Relaxed structures from a DFT study of aniline adsorbed on W(110), with half a layer of O in threefold hollows (2×1)

They can include metastable forms and reference structures, such as a clean host or a free molecule. Learned potentials proposed many of the starting structures, and made any amorphous part.

A slab (C6H7NO8W64), relaxed in r2SCAN+rVV10 with the first 32 atoms held:
86
Lattice="10.9511 0 0 -3.6504 10.3248 0 0 0 29" pbc="T T F"
W 0.913 1.291 5
W 3.65 1.291 5
W 6.388 1.291 5
W 9.126 1.291 5
W 0 3.872 5
W 2.738 3.872 5
W 5.476 3.872 5
W 8.213 3.872 5
W -0.913 6.453 5
W 1.825 6.453 5
W 4.563 6.453 5
W 7.301 6.453 5
W -1.825 9.034 5
W 0.913 9.034 5
W 3.65 9.034 5
W 6.388 9.034 5
W 0 0 7.235
W 2.738 0 7.235
W 5.476 0 7.235
W 8.213 0 7.235
W -0.913 2.581 7.235
W 1.825 2.581 7.235
W 4.563 2.581 7.235
W 7.301 2.581 7.235
W -1.825 5.162 7.235
W 0.913 5.162 7.235
W 3.65 5.162 7.235
W 6.388 5.162 7.235
W -2.738 7.744 7.235
W 0 7.744 7.235
W 2.738 7.744 7.235
W 5.476 7.744 7.235
W 0.902 1.3 9.495
W 3.632 1.298 9.457
W 6.376 1.301 9.501
W 9.107 1.308 9.464
W -0.011 3.878 9.495
W 2.726 3.887 9.472
W 5.455 3.891 9.506
W 8.193 3.88 9.457
W -0.92 6.463 9.49
W 1.824 6.459 9.471
W 4.555 6.466 9.503
W 7.284 6.466 9.454
W -1.835 9.044 9.496
W 0.898 9.044 9.458
W 3.641 9.047 9.501
W 6.372 9.057 9.452
W 5.376 0.081 11.667
W 10.853 0.087 11.659
W 1.83 2.545 11.703
W 7.304 2.557 11.723
W 4.454 2.651 11.657
W 9.931 2.667 11.669
W 0.889 5.13 11.679
W 6.399 5.134 11.698
W 9.009 5.242 11.655
W 0.011 7.719 11.702
W 5.496 7.723 11.69
W 2.64 7.821 11.669
W 8.119 7.832 11.652
W -0.895 10.294 11.715
W 4.576 10.306 11.716
W 3.516 5.202 11.801
O 4.091 8.658 12.845
O 1.334 0.894 12.859
O 6.802 0.902 12.867
O 0.453 3.49 12.876
O 5.883 3.485 12.879
O -0.494 6.059 12.851
O 5.104 6.128 12.87
O -1.4 8.642 12.86
N 3.135 4.992 14.138
H 2.316 4.411 14.306
H 3.957 4.46 14.417
H 0.956 6.492 14.518
C 3.064 6.23 14.873
C 1.86 6.928 14.924
H 5.136 6.204 15.43
C 4.205 6.755 15.468
C 1.816 8.179 15.534
H 0.877 8.719 15.562
C 4.15 8.005 16.07
C 2.963 8.728 16.091
H 5.047 8.419 16.514
H 2.932 9.711 16.544

A slab (C6H7NO8W64), relaxed in r2SCAN+rVV10 with the first 32 atoms held:
86
Lattice="10.9511 0 0 -3.6504 10.3248 0 0 0 29" pbc="T T F"
W 0.913 1.291 5
W 3.65 1.291 5
W 6.388 1.291 5
W 9.126 1.291 5
W 0 3.872 5
W 2.738 3.872 5
W 5.476 3.872 5
W 8.213 3.872 5
W -0.913 6.453 5
W 1.825 6.453 5
W 4.563 6.453 5
W 7.301 6.453 5
W -1.825 9.034 5
W 0.913 9.034 5
W 3.65 9.034 5
W 6.388 9.034 5
W 0 0 7.235
W 2.738 0 7.235
W 5.476 0 7.235
W 8.213 0 7.235
W -0.913 2.581 7.235
W 1.825 2.581 7.235
W 4.563 2.581 7.235
W 7.301 2.581 7.235
W -1.825 5.162 7.235
W 0.913 5.162 7.235
W 3.65 5.162 7.235
W 6.388 5.162 7.235
W -2.738 7.744 7.235
W 0 7.744 7.235
W 2.738 7.744 7.235
W 5.476 7.744 7.235
W 6.373 9.058 9.449
W 0.903 1.3 9.493
W 3.633 1.296 9.456
W 6.375 1.301 9.501
W 9.105 1.309 9.46
W -0.01 3.881 9.496
W 2.725 3.889 9.475
W 5.455 3.892 9.506
W 8.19 3.881 9.456
W -0.919 6.462 9.492
W 1.824 6.457 9.476
W 4.556 6.466 9.504
W 7.283 6.466 9.454
W -1.834 9.042 9.496
W 0.897 9.042 9.46
W 3.641 9.046 9.498
W 5.378 0.076 11.669
W 10.852 0.087 11.654
W 1.826 2.538 11.695
W 4.455 2.646 11.652
W 7.301 2.561 11.721
W 9.926 2.664 11.663
W 0.894 5.125 11.7
W 6.393 5.138 11.704
W 9.005 5.242 11.652
W 0.016 7.713 11.715
W 5.498 7.728 11.687
W 2.642 7.818 11.662
W 8.12 7.831 11.651
W -0.893 10.291 11.715
W 4.577 10.313 11.708
W 3.511 5.193 11.812
O -0.511 6.057 12.843
O 4.1 8.672 12.839
O 1.335 0.891 12.856
O 6.802 0.904 12.866
O 0.437 3.47 12.869
O 5.881 3.484 12.879
O 5.105 6.148 12.89
O -1.404 8.642 12.858
N 3.245 4.821 14.13
H 2.846 3.9 14.288
H 4.221 4.8 14.419
H 4.096 7.251 14.83
C 2.498 5.818 14.858
H 0.747 4.584 15.029
C 3.07 7.062 15.111
C 1.186 5.554 15.232
C 2.298 8.061 15.689
C 0.428 6.559 15.819
H 2.738 9.037 15.856
C 0.973 7.818 16.034
H -0.602 6.357 16.085
H 0.369 8.605 16.468

A slab (C6H7NO8W64), relaxed in r2SCAN+rVV10 with the first 32 atoms held:
86
Lattice="10.9511 0 0 -3.6504 10.3248 0 0 0 29" pbc="T T F"
W 0.913 1.291 5
W 3.65 1.291 5
W 6.388 1.291 5
W 9.126 1.291 5
W 0 3.872 5
W 2.738 3.872 5
W 5.476 3.872 5
W 8.213 3.872 5
W -0.913 6.453 5
W 1.825 6.453 5
W 4.563 6.453 5
W 7.301 6.453 5
W -1.825 9.034 5
W 0.913 9.034 5
W 3.65 9.034 5
W 6.388 9.034 5
W 0 0 7.235
W 2.738 0 7.235
W 5.476 0 7.235
W 8.213 0 7.235
W -0.913 2.581 7.235
W 1.825 2.581 7.235
W 4.563 2.581 7.235
W 7.301 2.581 7.235
W -1.825 5.162 7.235
W 0.913 5.162 7.235
W 3.65 5.162 7.235
W 6.388 5.162 7.235
W -2.738 7.744 7.235
W 0 7.744 7.235
W 2.738 7.744 7.235
W 5.476 7.744 7.235
W 7.286 6.477 9.449
W 0.902 1.299 9.496
W 3.638 1.308 9.475
W 6.368 1.31 9.506
W 9.104 1.299 9.456
W -0.007 3.881 9.492
W 2.737 3.876 9.475
W 5.469 3.885 9.503
W 8.196 3.885 9.454
W -0.921 6.462 9.496
W 1.81 6.462 9.459
W 4.554 6.466 9.498
W -1.835 9.044 9.494
W 0.895 9.04 9.457
W 3.637 9.044 9.501
W 6.368 9.052 9.462
W 5.367 0.066 11.652
W 10.841 0.085 11.666
W 1.807 2.546 11.697
W 7.307 2.556 11.701
W 9.918 2.661 11.651
W 0.93 5.134 11.714
W 6.41 5.146 11.686
W 3.557 5.239 11.659
W 9.034 5.251 11.65
W 0.019 7.711 11.715
W 5.489 7.73 11.711
W 2.64 7.82 11.67
W 8.115 7.831 11.656
W -0.911 10.284 11.697
W 4.564 10.304 11.721
W 4.425 2.615 11.812
O 0.401 3.477 12.843
O 5.007 6.083 12.84
O 1.356 0.897 12.874
O 6.795 0.903 12.879
O 6.021 3.565 12.885
O -0.491 6.061 12.858
O -1.403 8.636 12.856
O 4.064 8.647 12.866
N 4.16 2.257 14.127
H 3.654 1.39 14.284
H 5.129 2.112 14.406
H 1.627 2.372 14.91
C 3.551 3.329 14.88
H 5.348 4.496 15
C 2.196 3.254 15.181
C 4.294 4.449 15.237
C 1.57 4.331 15.793
C 3.658 5.519 15.85
H 0.508 4.28 15.999
C 2.295 5.471 16.118
H 4.233 6.402 16.101
H 1.8 6.317 16.58

A slab (C6H7NO8W64), relaxed in r2SCAN+rVV10 with the first 32 atoms held:
86
Lattice="10.9511 0 0 -3.6504 10.3248 0 0 0 29" pbc="T T F"
W 0.913 1.291 5
W 3.65 1.291 5
W 6.388 1.291 5
W 9.126 1.291 5
W 0 3.872 5
W 2.738 3.872 5
W 5.476 3.872 5
W 8.213 3.872 5
W -0.913 6.453 5
W 1.825 6.453 5
W 4.563 6.453 5
W 7.301 6.453 5
W -1.825 9.034 5
W 0.913 9.034 5
W 3.65 9.034 5
W 6.388 9.034 5
W 0 0 7.235
W 2.738 0 7.235
W 5.476 0 7.235
W 8.213 0 7.235
W -0.913 2.581 7.235
W 1.825 2.581 7.235
W 4.563 2.581 7.235
W 7.301 2.581 7.235
W -1.825 5.162 7.235
W 0.913 5.162 7.235
W 3.65 5.162 7.235
W 6.388 5.162 7.235
W -2.738 7.744 7.235
W 0 7.744 7.235
W 2.738 7.744 7.235
W 5.476 7.744 7.235
W 2.724 3.896 9.446
W 0.906 1.303 9.503
W 3.634 1.304 9.453
W 6.382 1.298 9.493
W 9.125 1.293 9.476
W -0.009 3.884 9.496
W 5.467 3.88 9.495
W 8.199 3.88 9.459
W -0.928 6.463 9.501
W 1.801 6.467 9.458
W 4.553 6.465 9.495
W 7.28 6.459 9.457
W 0.891 9.043 9.456
W 3.641 9.043 9.496
W -1.845 9.054 9.506
W 6.375 9.052 9.48
W 4.478 2.67 11.648
W 8.107 7.807 11.644
W 5.36 0.085 11.655
W 1.851 2.578 11.682
W 7.323 2.553 11.713
W 9.95 2.658 11.658
W 0.917 5.144 11.714
W 6.404 5.13 11.712
W 3.546 5.247 11.653
W 9.027 5.239 11.67
W -0.002 7.721 11.723
W 5.479 7.706 11.713
W 2.618 7.816 11.656
W -0.897 10.304 11.7
W 4.554 10.287 11.713
W 10.822 0.041 11.816
O 4.042 8.63 12.837
O 6.802 0.9 12.854
O 1.491 1.014 12.88
O 0.434 3.486 12.856
O 5.902 3.482 12.858
O 4.977 6.049 12.853
O -0.504 6.066 12.87
O -1.423 8.65 12.882
N 7.129 10.046 14.147
H -2.953 9.527 14.278
H 0.021 0.672 14.452
H 6.878 7.485 14.856
C 6.05 9.469 14.888
H 8.654 1.014 15.048
C 6.039 8.106 15.155
C 4.987 10.277 15.273
C 4.939 7.545 15.793
C 3.895 9.709 15.915
H 4.92 6.479 15.981
H 6.711 0.013 16.2
C 3.865 8.343 16.169
H 3.005 7.9 16.657

A slab (C6H7NO8W64), relaxed in r2SCAN+rVV10 with the first 32 atoms held:
86
Lattice="10.9511 0 0 -3.6504 10.3248 0 0 0 29" pbc="T T F"
W 0.913 1.291 5
W 3.65 1.291 5
W 6.388 1.291 5
W 9.126 1.291 5
W 0 3.872 5
W 2.738 3.872 5
W 5.476 3.872 5
W 8.213 3.872 5
W -0.913 6.453 5
W 1.825 6.453 5
W 4.563 6.453 5
W 7.301 6.453 5
W -1.825 9.034 5
W 0.913 9.034 5
W 3.65 9.034 5
W 6.388 9.034 5
W 0 0 7.235
W 2.738 0 7.235
W 5.476 0 7.235
W 8.213 0 7.235
W -0.913 2.581 7.235
W 1.825 2.581 7.235
W 4.563 2.581 7.235
W 7.301 2.581 7.235
W -1.825 5.162 7.235
W 0.913 5.162 7.235
W 3.65 5.162 7.235
W 6.388 5.162 7.235
W -2.738 7.744 7.235
W 0 7.744 7.235
W 2.738 7.744 7.235
W 5.476 7.744 7.235
W 9.111 1.314 9.449
W 0.904 1.299 9.496
W 3.635 1.299 9.46
W 6.379 1.303 9.498
W -0.01 3.881 9.493
W 2.72 3.877 9.456
W 5.462 3.882 9.501
W 8.193 3.89 9.46
W -0.923 6.462 9.496
W 1.812 6.47 9.475
W 4.542 6.473 9.506
W 7.277 6.463 9.456
W -1.832 9.043 9.492
W 0.911 9.038 9.476
W 3.643 9.048 9.505
W 6.37 9.047 9.454
W 5.379 0.075 11.663
W 10.857 0.088 11.651
W 1.845 2.547 11.715
W 7.315 2.57 11.707
W 4.466 2.657 11.669
W 9.94 2.669 11.654
W 0.913 5.119 11.695
W 6.388 5.142 11.721
W 3.542 5.227 11.652
W 9.014 5.245 11.663
W -0.018 7.706 11.7
W 5.479 7.72 11.704
W 8.091 7.823 11.652
W -0.897 10.294 11.715
W 4.585 10.309 11.687
W 2.598 7.773 11.811
O 6.84 0.93 12.838
O -1.424 8.639 12.842
O 1.334 0.898 12.858
O 0.422 3.472 12.856
O 5.89 3.485 12.866
O -0.476 6.051 12.868
O 4.968 6.065 12.88
O 4.191 8.729 12.89
N 2.327 7.404 14.131
H 1.941 6.478 14.292
H 3.303 7.399 14.424
H 3.135 9.856 14.799
C 1.564 8.395 14.851
H -0.162 7.13 15.048
C 2.113 9.652 15.084
C 0.259 8.111 15.236
C 4.974 0.321 15.648
H 5.396 1.308 15.797
C -0.515 9.109 15.812
C 3.655 0.057 16.003
H -1.539 8.89 16.088
H 3.037 0.839 16.427

A slab (C6H7NO8W64), relaxed in rev-vdW-DF2 with the first 32 atoms held:
86
Lattice="10.9873 0 0 -3.6624 10.3589 0 0 0 29.0957" pbc="T T F"
W 0.916 1.295 5.017
W 3.662 1.295 5.017
W 6.409 1.295 5.017
W 9.156 1.295 5.017
W 0 3.885 5.017
W 2.747 3.885 5.017
W 5.494 3.885 5.017
W 8.24 3.885 5.017
W -0.916 6.474 5.017
W 1.831 6.474 5.017
W 4.578 6.474 5.017
W 7.325 6.474 5.017
W -1.831 9.064 5.017
W 0.916 9.064 5.017
W 3.662 9.064 5.017
W 6.409 9.064 5.017
W 0 0 7.259
W 2.747 0 7.259
W 5.494 0 7.259
W 8.24 0 7.259
W -0.916 2.59 7.259
W 1.831 2.59 7.259
W 4.578 2.59 7.259
W 7.325 2.59 7.259
W -1.831 5.179 7.259
W 0.916 5.179 7.259
W 3.662 5.179 7.259
W 6.409 5.179 7.259
W -2.747 7.77 7.259
W 0 7.77 7.259
W 2.747 7.77 7.259
W 5.494 7.77 7.259
W 0.905 1.305 9.522
W 3.644 1.302 9.485
W 6.395 1.305 9.531
W 9.134 1.314 9.49
W -0.012 3.893 9.524
W 2.734 3.904 9.504
W 5.473 3.904 9.534
W 8.217 3.895 9.485
W -0.924 6.483 9.521
W 1.829 6.479 9.503
W 4.57 6.487 9.532
W 7.307 6.49 9.482
W -1.841 9.073 9.525
W 0.9 9.074 9.488
W 3.652 9.077 9.527
W 6.394 9.09 9.477
W 5.391 0.084 11.707
W 10.883 0.095 11.693
W 1.827 2.553 11.73
W 4.465 2.66 11.689
W 9.956 2.681 11.702
W 0.891 5.147 11.729
W 6.408 5.159 11.732
W 9.031 5.267 11.691
W 0.013 7.744 11.745
W 2.649 7.849 11.697
W 5.51 7.758 11.718
W 8.143 7.866 11.687
W -0.902 10.331 11.747
W 4.586 10.349 11.742
W 7.321 2.573 11.753
W 3.515 5.218 11.852
O 1.342 0.899 12.902
O 6.828 0.911 12.91
O 0.441 3.491 12.917
O 5.905 3.5 12.923
O -0.508 6.083 12.889
O 5.127 6.174 12.928
O -1.404 8.675 12.902
O 4.109 8.698 12.885
N 3.266 4.837 14.171
H 2.79 3.94 14.314
H 4.249 4.723 14.45
C 2.615 5.878 14.943
H 0.733 4.817 15.021
H 4.362 7.144 15.018
C 1.269 5.73 15.286
C 3.311 7.039 15.286
C 0.607 6.772 15.933
C 2.637 8.075 15.931
H -0.451 6.663 16.177
C 1.283 7.951 16.246
H 3.176 8.993 16.171
H 0.757 8.771 16.737

A slab (C6H7NO8W64), relaxed in vdW-DF2 with the first 32 atoms held:
86
Lattice="11.2424 0 0 -3.7475 10.5994 0 0 0 29.7714" pbc="T T F"
W 0.937 1.325 5.133
W 3.747 1.325 5.133
W 6.558 1.325 5.133
W 9.369 1.325 5.133
W 0 3.975 5.133
W 2.811 3.975 5.133
W 5.622 3.975 5.133
W 8.431 3.975 5.133
W -0.937 6.625 5.133
W 1.873 6.625 5.133
W 4.684 6.625 5.133
W 7.495 6.625 5.133
W -1.874 9.274 5.133
W 0.937 9.274 5.133
W 3.747 9.274 5.133
W 6.558 9.274 5.133
W 0 0 7.428
W 2.811 0 7.428
W 5.622 0 7.428
W 8.431 0 7.428
W -0.937 2.65 7.428
W 1.873 2.65 7.428
W 4.684 2.65 7.428
W 7.495 2.65 7.428
W -1.874 5.299 7.428
W 0.937 5.299 7.428
W 3.747 5.299 7.428
W 6.558 5.299 7.428
W -2.811 7.95 7.428
W 0 7.95 7.428
W 2.811 7.95 7.428
W 5.622 7.95 7.428
W 0.928 1.335 9.747
W 3.728 1.332 9.707
W 9.346 1.344 9.711
W -0.009 3.983 9.749
W 2.798 3.995 9.727
W 8.408 3.986 9.707
W -0.943 6.634 9.746
W 1.872 6.63 9.724
W 7.477 6.64 9.705
W 0.92 9.285 9.709
W 6.542 9.3 9.699
W 6.546 1.335 9.755
W 5.603 3.995 9.76
W 4.678 6.636 9.762
W -1.881 9.284 9.751
W 3.741 9.287 9.752
W 5.507 0.084 11.98
W 11.125 0.095 11.967
W 1.886 2.601 12.009
W 7.508 2.623 12.031
W 4.559 2.719 11.962
W 10.176 2.74 11.974
W 0.93 5.254 12.005
W 6.577 5.27 12.012
W 9.232 5.388 11.966
W 0.032 7.914 12.022
W 5.657 7.93 11.999
W 2.699 8.031 11.968
W 8.324 8.048 11.961
W -0.905 10.561 12.025
W 4.71 10.578 12.022
W 3.582 5.334 12.123
O 1.375 0.907 13.182
O 6.988 0.918 13.191
O 0.447 3.555 13.192
O 6.044 3.57 13.201
O -0.51 6.211 13.17
O 5.25 6.308 13.208
O -1.432 8.864 13.182
O 4.205 8.885 13.169
N 3.369 4.949 14.569
H 3.026 4.004 14.737
H 4.357 4.973 14.823
H 4.149 7.41 15.335
C 2.596 5.912 15.351
H 0.869 4.627 15.497
C 3.14 7.172 15.639
C 1.288 5.597 15.736
C 2.352 8.126 16.291
C 0.511 6.558 16.39
H 2.768 9.104 16.495
H -0.506 6.318 16.669
C 1.036 7.826 16.662
H 0.426 8.572 17.154
